Relaxed surfaces of Ca3Al2O6 (R-3)

Miller indices refer to the conventional cell with roughly a = 10.8 Å, c = 13.4 Å. A slab's termination, or an adsorbate's site, needn't be the most stable one. Unless it was free, the lattice is the bulk crystal's, which may come from another functional.

A (3-1-21) slab (18 Al, 27 Ca and 54 O atoms), relaxed in r2SCAN with the first 38 atoms held:
99
Lattice="7.678 0 0 -0.1559 17.2143 0 0 0 25.1662" pbc="T T F"
O 1.724 13.646 10.715
O 6.244 15.285 10.807
Al 5.577 10.978 10.934
O 7.089 11.83 10.943
O 3.668 2.31 10.958
Ca 1.674 11.38 11.243
Al 5.364 2.619 11.311
Al 1.975 2.338 11.394
O 4.015 11.614 11.412
O 2.001 6.668 11.457
O 5.914 6.734 11.634
O 6.088 1.069 11.691
O 5.99 9.542 11.842
Ca 3.761 5.206 12.049
Ca 7.6 5.206 12.049
Ca 3.683 13.813 12.049
Ca 7.522 13.813 12.049
O 1.532 0.87 12.256
O 1.435 9.343 12.406
O 1.609 3.677 12.464
O 5.521 3.744 12.64
Al 5.547 8.073 12.704
O 3.351 16.012 12.686
Al 2.158 7.792 12.787
Ca 5.692 16.246 12.854
O 3.854 8.101 13.139
O 0.277 15.795 13.155
Al 1.789 16.648 13.163
O 1.122 12.341 13.29
O 5.642 13.979 13.383
Ca 7.626 1.77 13.761
Ca 3.709 10.377 13.761
Ca 7.548 10.377 13.761
O 1.776 6.775 14.139
O 6.296 8.413 14.232
Al 5.629 4.106 14.359
O 7.141 4.959 14.367
O 3.564 12.653 14.383
O 7.16 1.577 7.391
O 3.633 9.421 7.513
O 3.98 1.463 7.618
Ca 1.701 0.703 7.845
Al 5.617 0.917 7.758
O 1.972 13.516 8.017
O 5.944 13.696 8.257
Al 2.174 9.221 8.356
Al 5.111 9.31 8.359
Ca 4.001 12.599 8.499
Ca 7.588 3.394 8.713
O 6.116 8.028 8.717
O 5.582 16.758 8.747
Ca 0.051 12.448 8.776
O 1.673 7.712 8.876
Ca 3.608 3.258 8.951
O 1.254 10.423 9.097
O 5.428 10.787 9.125
Al 5.548 15.051 9.242
Al 2.148 14.629 9.34
O 1.687 16.352 9.337
O 3.432 5.387 9.523
Ca 5.705 6.027 9.524
O 0.351 5.378 9.606
O 1.431 2.15 9.67
O 3.876 14.765 9.705
O 5.721 3.471 9.778
Al 1.9 6.222 9.75
Ca -0.003 8.678 10.396
Ca 3.697 17.028 10.563
Ca -0.114 17.089 10.606
O 4.129 4.938 14.522
Ca 1.883 4.402 14.82
Al 1.863 12.703 14.818
Al 5.237 13.04 14.779
O 5.774 2.474 14.856
O 1.994 16.815 14.887
O 5.963 11.43 15.097
O 5.824 17.119 15.272
O 1.372 2.314 15.459
Ca 3.543 6.904 15.519
Ca 7.528 6.784 15.576
O 1.362 11.191 15.675
Ca -0.015 15.825 15.747
Ca 4.035 15.841 15.778
O 3.381 9.252 15.936
O 1.174 13.873 15.893
Al 2.121 0.853 16.113
Al 5.345 1.415 16.164
O 5.639 14.043 16.183
Al 1.762 9.646 16.29
Ca 5.711 8.978 16.354
O 3.785 0.763 16.614
O 5.484 6.753 16.727
O 0.344 8.836 16.696
Ca 7.275 12.554 16.65
O 2.461 5.247 16.8
O 0.876 0.357 17.23
Ca 4.524 4.679 17.221
Ca 0.267 2.458 17.491
O 5.807 2.572 17.453
